Relaxed crystal structures

Mg2Pd5Pt4 (P-1), relaxed in r2SCAN:
{"group": "P-1", "cell": {"a": 4.774, "b": 4.847, "c": 7.377, "alpha": 89.57, "beta": 83.91, "gamma": 80.13}, "sites": [["Mg", "2i", 0.4518, 0.0974, 0.1961], ["Pd", "1a", 0, 0, 0], ["Pd", "2i", 0.0941, 0.8155, 0.63], ["Pd", "2i", 0.361, 0.2781, 0.5528], ["Pt", "2i", 0.1806, 0.6398, 0.2666], ["Pt", "2i", 0.2743, 0.4483, 0.9154]]}

Mg2Pd5Pt4 (P-1), relaxed in revTPSS:
{"group": "P-1", "cell": {"a": 4.753, "b": 4.821, "c": 7.324, "alpha": 89.61, "beta": 83.9, "gamma": 80.19}, "sites": [["Mg", "2i", 0.4519, 0.0959, 0.1947], ["Pd", "1a", 0, 0, 0], ["Pd", "2i", 0.0941, 0.8163, 0.6303], ["Pd", "2i", 0.3613, 0.2787, 0.5518], ["Pt", "2i", 0.1794, 0.6389, 0.2682], ["Pt", "2i", 0.2728, 0.4514, 0.914]]}
